Relaxed structures: Pm-3n W(111) on P63/mmc Mg(0001)

3 cells of W(111) on 16 of Mg(0001), with [2-1-1] along [11-20]; the film is strained by +1.8% and +1.8% in the plane and −1.6% along its normal. The learned potential PET-MAD placed the film on the substrate, for up to three pairs of terminations. DFT then relaxed up to 6 Å on each side of the interface, with the rest of the substrate held and the rest of the film rigid, and the same atoms of each slab alone.

The interface (Mg80W96), relaxed in r2SCAN+rVV10:
176
Lattice="12.567 0 0 -6.2835 10.8834 0 0 0 36" pbc="T T F"
Mg 1.571 0.907 6.568
Mg 4.713 0.907 6.568
Mg 7.855 0.907 6.568
Mg 10.996 0.907 6.568
Mg 0 3.628 6.568
Mg 3.142 3.628 6.568
Mg 6.284 3.628 6.568
Mg 9.425 3.628 6.568
Mg -1.571 6.349 6.568
Mg 1.571 6.349 6.568
Mg 4.713 6.349 6.568
Mg 7.855 6.349 6.568
Mg -3.142 9.07 6.568
Mg 0 9.07 6.568
Mg 3.142 9.07 6.568
Mg 6.284 9.07 6.568
Mg 0.001 1.813 9.184
Mg 3.143 1.813 9.184
Mg 6.285 1.813 9.184
Mg 9.427 1.813 9.184
Mg -1.57 4.534 9.184
Mg 1.572 4.534 9.184
Mg 4.714 4.534 9.184
Mg 7.856 4.534 9.184
Mg -3.14 7.255 9.184
Mg 0.001 7.255 9.184
Mg 3.143 7.255 9.184
Mg 6.285 7.255 9.184
Mg -4.711 9.975 9.184
Mg -1.57 9.975 9.184
Mg 1.572 9.975 9.184
Mg 4.714 9.975 9.184
Mg 1.571 0.907 11.781
Mg 4.713 0.907 11.781
Mg 7.854 0.907 11.781
Mg 10.996 0.907 11.781
Mg 0 3.628 11.781
Mg 3.142 3.628 11.781
Mg 6.283 3.628 11.781
Mg 9.425 3.628 11.781
Mg -1.571 6.349 11.781
Mg 1.571 6.349 11.781
Mg 4.713 6.349 11.781
Mg 7.854 6.349 11.781
Mg -3.142 9.069 11.781
Mg 0 9.069 11.781
Mg 3.142 9.069 11.781
Mg 6.283 9.069 11.781
Mg -0.079 1.85 14.107
Mg 7.828 4.403 14.128
Mg 4.652 4.514 14.234
Mg 6.485 7.323 14.177
Mg 6.256 1.745 14.337
Mg 3.149 7.26 14.298
Mg -3.037 7.368 14.345
Mg 1.508 4.492 14.507
Mg 0.031 7.18 14.524
Mg 1.694 10.001 14.504
Mg -4.675 10.092 14.482
Mg 9.431 1.797 14.567
Mg -1.551 10.011 14.557
Mg 3.141 1.846 14.845
Mg -1.666 4.575 14.769
Mg 4.831 9.884 14.764
Mg 8.089 5.889 16.445
Mg 5.111 6.464 16.434
Mg 6.173 3.735 16.63
Mg 0.575 1.528 16.821
Mg 0.189 8.999 16.88
Mg 3.246 4.107 17.169
Mg 7.244 1.019 17.326
Mg 2.424 7.018 17.324
Mg 7.156 8.465 17.279
Mg -3.319 10.443 17.338
Mg 10.193 0.463 17.374
Mg 9.444 3.583 17.589
Mg 0.108 4.682 17.602
Mg -2.152 7.181 17.619
Mg 4.579 1.665 18.178
Mg 4.494 8.76 18.226
W -1.102 2.245 19.206
W 1.751 2.624 19.197
W 4.929 5.859 19.17
W 8.004 6.217 19.229
W 0.47 7.175 19.239
W -1.27 9.542 19.228
W 1.795 9.859 19.195
W -5.742 10.679 19.181
W 6.907 3.386 19.269
W 8.828 1.558 19.698
W 2.369 5.212 19.685
W -3.836 8.795 19.699
W 2.967 0.671 20.409
W 6.129 0.654 20.437
W 4.569 3.391 20.44
W 6.074 7.862 20.439
W 4.568 10.6 20.439
W -0.203 4.293 20.486
W 9.279 4.336 20.475
W -1.739 6.991 20.491
W 2.945 7.933 20.458
W 0.364 1.552 21.249
W 6.631 5.19 21.24
W 0.351 8.837 21.26
W 7.193 2.445 21.894
W 10.287 2.477 21.902
W 2.464 3.406 21.885
W 0.879 6.081 21.92
W 3.98 6.097 21.892
W -3.829 7.029 21.921
W -5.4 9.687 21.883
W -2.297 9.74 21.89
W 2.479 10.655 21.904
W 4.545 1.566 22.535
W -1.747 5.197 22.584
W 4.539 8.807 22.553
W 11.352 0.643 23.306
W 1.931 0.657 23.298
W 0.355 3.381 23.314
W 5.068 4.274 23.3
W 8.21 4.286 23.317
W 6.622 7.006 23.311
W -1.227 7.918 23.317
W 1.925 7.917 23.318
W 0.349 10.646 23.308
W 8.737 1.562 24.035
W 2.451 5.189 24.035
W -3.84 8.823 24.034
W 2.985 2.463 24.748
W -1.742 3.394 24.747
W -3.298 6.091 24.748
W 4.542 7.022 24.747
W 2.985 9.719 24.748
W -1.742 10.65 24.747
W 6.099 2.464 24.751
W -0.185 6.092 24.751
W 6.099 9.719 24.751
W 0.352 1.566 25.452
W 6.636 5.194 25.452
W 0.352 8.821 25.452
W 7.198 0.655 26.163
W 10.281 0.692 26.163
W 8.71 3.345 26.163
W 0.915 4.283 26.163
W 3.998 4.32 26.163
W 2.427 6.973 26.163
W -2.286 7.947 26.163
W 7.198 7.911 26.163
W -3.857 10.601 26.163
W 4.54 1.569 26.854
W -1.744 5.197 26.854
W 4.54 8.824 26.854
W 1.911 2.415 27.645
W -1.159 2.493 27.641
W 6.592 3.421 27.64
W 8.195 6.042 27.645
W 5.125 6.121 27.641
W 0.308 7.049 27.64
W -1.159 9.749 27.641
W 1.911 9.67 27.645
W -5.975 10.677 27.64
W 8.735 1.565 28.311
W 2.452 5.193 28.311
W -3.832 8.821 28.311
W 3.13 0.537 28.846
W 6.139 0.857 28.847
W 4.363 3.313 28.849
W 9.413 4.165 28.846
W -0.145 4.484 28.847
W -1.921 6.941 28.849
W 3.13 7.792 28.846
W 6.139 8.112 28.847
W 4.363 10.569 28.849
W 0.35 1.568 29.475
W 6.634 5.196 29.475
W 0.35 8.824 29.475

The strained slab of Pm-3n W(111) alone (W96), relaxed in r2SCAN+rVV10:
96
Lattice="12.567 0 0 -6.2835 10.8834 0 0 0 24" pbc="T T F"
W 11.286 2.111 6.944
W 6.976 3.47 6.948
W 4.995 5.748 6.946
W 0.689 7.128 6.934
W -1.264 9.364 6.931
W 1.657 9.943 6.945
W -5.586 10.729 6.949
W 1.672 2.697 6.963
W 7.966 6.326 6.959
W 8.743 1.554 7.449
W 2.445 5.195 7.445
W -3.818 8.821 7.446
W 6.056 0.593 8.104
W 2.983 0.728 8.108
W 4.63 3.334 8.102
W -0.238 4.229 8.111
W 9.256 4.357 8.104
W -1.653 6.964 8.107
W 6.054 7.847 8.103
W 2.972 7.981 8.103
W 4.63 10.583 8.11
W 0.363 1.557 8.913
W 6.644 5.184 8.903
W 0.363 8.813 8.92
W 7.169 2.411 9.57
W 10.266 2.485 9.58
W 2.498 3.397 9.577
W 0.883 6.04 9.572
W 3.984 6.117 9.583
W -3.783 7.018 9.582
W -5.392 9.667 9.567
W -2.295 9.746 9.585
W 2.503 10.645 9.584
W 4.55 1.558 10.248
W -1.735 5.18 10.249
W 4.554 8.809 10.247
W 1.937 0.638 10.994
W 11.354 0.645 10.988
W 0.366 3.376 10.995
W 5.071 4.272 10.986
W 8.217 4.268 10.994
W 6.647 7.003 10.993
W -1.216 7.899 10.99
W 1.938 7.892 10.996
W 0.367 10.634 10.996
W 8.743 1.556 11.72
W 2.459 5.18 11.719
W -3.828 8.809 11.719
W 2.995 2.453 12.428
W 6.108 2.453 12.431
W -1.732 3.383 12.427
W -3.289 6.08 12.428
W -0.175 6.081 12.431
W 4.551 7.011 12.427
W 2.995 9.708 12.428
W 6.108 9.709 12.431
W -1.732 10.639 12.427
W 0.361 1.555 13.132
W 6.645 5.183 13.132
W 0.361 8.811 13.132
W 7.207 0.644 13.843
W 10.291 0.681 13.843
W 8.72 3.334 13.843
W 0.924 4.272 13.843
W 4.007 4.309 13.843
W 2.436 6.962 13.843
W -2.276 7.936 13.843
W 7.207 7.9 13.843
W -3.847 10.59 13.843
W 4.549 1.558 14.534
W -1.734 5.186 14.534
W 4.549 8.814 14.534
W 1.921 2.404 15.325
W -1.149 2.482 15.321
W 6.601 3.41 15.32
W 8.204 6.032 15.325
W 5.134 6.11 15.321
W 0.318 7.038 15.32
W -1.149 9.738 15.321
W 1.921 9.659 15.325
W -5.966 10.666 15.32
W 8.745 1.554 15.991
W 2.461 5.182 15.991
W -3.822 8.81 15.991
W 3.139 0.526 16.526
W 6.148 0.846 16.528
W 4.372 3.302 16.529
W 9.423 4.154 16.526
W -0.135 4.473 16.528
W -1.912 6.93 16.529
W 3.139 7.782 16.526
W 6.148 8.101 16.528
W 4.372 10.558 16.529
W 0.36 1.557 17.155
W 6.643 5.185 17.155
W 0.36 8.813 17.155

The interface (Mg80W96), relaxed in r2SCAN+rVV10:
176
Lattice="12.567 0 0 -6.2835 10.8834 0 0 0 35.84" pbc="T T F"
Mg 1.571 0.907 6.706
Mg 4.713 0.907 6.706
Mg 7.855 0.907 6.706
Mg 10.996 0.907 6.706
Mg 0 3.628 6.706
Mg 3.142 3.628 6.706
Mg 6.284 3.628 6.706
Mg 9.425 3.628 6.706
Mg -1.571 6.349 6.706
Mg 1.571 6.349 6.706
Mg 4.713 6.349 6.706
Mg 7.855 6.349 6.706
Mg -3.142 9.07 6.706
Mg 0 9.07 6.706
Mg 3.142 9.07 6.706
Mg 6.284 9.07 6.706
Mg 0.001 1.813 9.323
Mg 3.143 1.813 9.323
Mg 6.285 1.813 9.323
Mg 9.427 1.813 9.323
Mg -1.57 4.534 9.323
Mg 1.572 4.534 9.323
Mg 4.714 4.534 9.323
Mg 7.856 4.534 9.323
Mg -3.14 7.255 9.323
Mg 0.001 7.255 9.323
Mg 3.143 7.255 9.323
Mg 6.285 7.255 9.323
Mg -4.711 9.975 9.323
Mg -1.57 9.975 9.323
Mg 1.572 9.975 9.323
Mg 4.714 9.975 9.323
Mg 1.571 0.907 11.92
Mg 4.713 0.907 11.92
Mg 7.854 0.907 11.92
Mg 10.996 0.907 11.92
Mg 0 3.628 11.92
Mg 3.142 3.628 11.92
Mg 6.283 3.628 11.92
Mg 9.425 3.628 11.92
Mg -1.571 6.349 11.92
Mg 1.571 6.349 11.92
Mg 4.713 6.349 11.92
Mg 7.854 6.349 11.92
Mg -3.142 9.069 11.92
Mg 0 9.069 11.92
Mg 3.142 9.069 11.92
Mg 6.283 9.069 11.92
Mg 0.057 1.641 14.318
Mg 7.849 4.457 14.317
Mg -4.562 10.051 14.337
Mg 3.046 7.078 14.436
Mg -0.137 7.386 14.391
Mg 1.524 4.412 14.545
Mg 4.714 9.945 14.466
Mg -1.558 10.054 14.521
Mg 1.633 10.063 14.468
Mg 3.222 1.843 14.735
Mg 4.758 4.395 14.711
Mg -1.667 4.731 14.72
Mg 9.542 1.882 14.849
Mg -3.337 7.338 14.759
Mg 6.145 7.074 14.86
Mg 6.321 1.734 15.595
Mg -0.424 3.027 16.664
Mg 6.657 9.322 16.658
Mg 0.91 6.309 16.821
Mg 3.182 8.708 16.819
Mg 0.144 9.317 16.908
Mg 1.519 1.001 17.175
Mg 7.361 4.507 17.175
Mg 4.013 5.987 17.535
Mg -1.879 6.947 17.585
Mg 8.2 0.591 17.658
Mg -2.728 9.903 17.776
Mg 11.073 0.059 17.871
Mg 4.807 3.157 17.924
Mg 9.824 3.045 18.009
Mg 1.882 3.847 17.953
Mg 7.776 7.291 18.002
W 5.634 0.669 18.889
W -0.674 4.778 18.913
W 5.226 8.186 18.895
W -0.278 1.891 19.503
W -4.993 9.964 19.477
W 2.84 1.829 19.602
W 7.587 2.724 19.57
W 5.96 5.363 19.591
W 9.088 5.475 19.584
W 1.523 6.303 19.602
W -0.493 8.916 19.614
W 2.823 9.324 19.589
W 9.659 1.009 20.149
W -2.976 8.12 20.122
W 3.451 4.534 20.151
W 5.49 9.99 20.832
W -2.369 10.873 20.837
W 5.47 2.669 20.89
W 0.757 3.669 20.858
W 10.229 3.668 20.898
W -0.748 6.367 20.943
W 3.879 7.333 20.936
W 6.986 7.288 20.878
W 0.726 10.846 20.927
W 1.284 0.92 21.577
W 7.562 4.539 21.606
W 1.29 8.182 21.626
W 8.103 1.806 22.324
W 11.232 1.828 22.322
W 3.382 2.739 22.327
W 4.927 5.452 22.331
W -2.902 6.382 22.32
W -4.48 9.076 22.308
W -1.366 9.061 22.344
W 3.391 10.025 22.332
W 1.834 5.443 22.352
W 5.461 0.903 23.03
W -0.8 4.551 23.04
W 5.466 8.191 23.032
W 2.846 0.025 23.735
W 12.306 0.013 23.733
W 1.274 2.721 23.742
W 6.016 3.63 23.734
W 9.134 3.658 23.736
W 7.551 6.359 23.735
W -0.264 7.272 23.755
W 2.846 7.289 23.756
W 1.279 9.977 23.753
W 9.662 0.919 24.453
W 3.378 4.547 24.453
W -2.905 8.174 24.453
W 3.907 1.818 25.183
W 7.036 1.827 25.185
W -0.805 2.741 25.182
W -2.376 5.446 25.183
W 0.752 5.455 25.185
W 5.478 6.369 25.182
W 3.907 9.074 25.183
W 7.036 9.083 25.185
W -0.805 9.997 25.182
W 1.284 0.92 25.919
W 7.567 4.548 25.919
W 1.284 8.176 25.919
W 8.147 0.004 26.59
W 11.212 0.066 26.592
W 9.629 2.687 26.593
W 1.864 3.632 26.59
W 4.928 3.693 26.592
W 3.345 6.315 26.593
W -1.355 7.321 26.592
W 8.147 7.259 26.59
W -2.938 9.943 26.593
W 5.472 0.922 27.244
W -0.812 4.55 27.244
W 5.472 8.178 27.244
W 2.858 1.744 28.046
W -0.209 1.876 28.046
W 7.496 2.777 28.043
W 9.141 5.372 28.046
W 6.075 5.504 28.046
W 1.212 6.405 28.043
W 2.858 9 28.046
W -0.209 9.132 28.046
W -5.072 10.033 28.043
W 9.665 0.914 28.773
W 3.382 4.542 28.773
W -2.902 8.17 28.773
W 7.101 0.341 29.207
W 5.174 2.631 29.206
W 10.435 3.433 29.2
W 0.818 3.969 29.207
W -1.11 6.259 29.206
W 4.151 7.06 29.2
W 7.101 7.597 29.207
W 5.174 9.886 29.206
W -2.132 10.688 29.2

The strained slab of Pm-3n W(111) alone (W96), relaxed in r2SCAN+rVV10:
96
Lattice="12.567 0 0 -6.2835 10.8834 0 0 0 24" pbc="T T F"
W 5.462 0.902 6.881
W -0.822 4.53 6.881
W 5.461 8.158 6.881
W 2.7 1.948 7.549
W 8.983 5.575 7.549
W 2.7 9.204 7.549
W -0.347 1.615 7.569
W 7.758 2.781 7.564
W 5.937 5.242 7.569
W 1.474 6.409 7.564
W -0.347 8.87 7.569
W -4.809 10.037 7.564
W 9.653 0.894 8.074
W 3.37 4.522 8.074
W -2.914 8.149 8.073
W 3.903 0.05 8.722
W 5.508 2.676 8.718
W 0.704 3.608 8.721
W 10.187 3.678 8.722
W -0.776 6.304 8.718
W 6.987 7.236 8.721
W 3.904 7.306 8.722
W 5.508 9.932 8.718
W 0.704 10.864 8.721
W 1.275 0.902 9.541
W 7.559 4.53 9.541
W 1.275 8.158 9.541
W 8.088 1.781 10.226
W 11.194 1.818 10.224
W 3.395 2.735 10.225
W 1.805 5.409 10.226
W 4.91 5.446 10.224
W -2.889 6.362 10.225
W -4.479 9.037 10.226
W -1.374 9.074 10.224
W 3.395 9.99 10.225
W 5.464 0.903 10.922
W -0.82 4.531 10.922
W 5.464 8.159 10.922
W 2.848 0.007 11.638
W 1.263 2.716 11.636
W 5.999 3.614 11.634
W 9.132 3.635 11.638
W 7.547 6.344 11.636
W -0.285 7.242 11.634
W 2.848 7.263 11.638
W 1.263 9.972 11.636
W 5.999 10.869 11.634
W 9.652 0.903 12.347
W 3.368 4.53 12.347
W -2.915 8.158 12.347
W 3.898 1.802 13.077
W 7.026 1.811 13.079
W -0.815 2.725 13.076
W -2.386 5.43 13.077
W 0.743 5.439 13.079
W 5.468 6.353 13.076
W 3.898 9.058 13.077
W 7.026 9.067 13.079
W -0.815 9.981 13.076
W 1.274 0.904 13.813
W 7.558 4.532 13.813
W 1.274 8.16 13.813
W 11.202 0.05 14.486
W 9.619 2.671 14.486
W 1.854 3.615 14.483
W 4.919 3.677 14.486
W 3.336 6.299 14.486
W 8.138 7.243 14.483
W -1.365 7.305 14.486
W -2.948 9.927 14.486
W 1.854 10.871 14.483
W 5.462 0.906 15.137
W -0.822 4.534 15.137
W 5.462 8.162 15.137
W 2.848 1.728 15.94
W -0.219 1.86 15.939
W 7.486 2.761 15.936
W 9.132 5.356 15.94
W 6.065 5.488 15.939
W 1.202 6.389 15.936
W 2.848 8.984 15.94
W -0.219 9.116 15.939
W -5.081 10.017 15.936
W 9.656 0.898 16.667
W 3.372 4.526 16.667
W -2.911 8.154 16.667
W 7.092 0.325 17.101
W 5.165 2.615 17.099
W 10.425 3.416 17.094
W 0.808 3.953 17.101
W -1.119 6.242 17.099
W 4.141 7.044 17.094
W 7.092 7.581 17.101
W 5.164 9.87 17.099
W -2.142 10.672 17.094
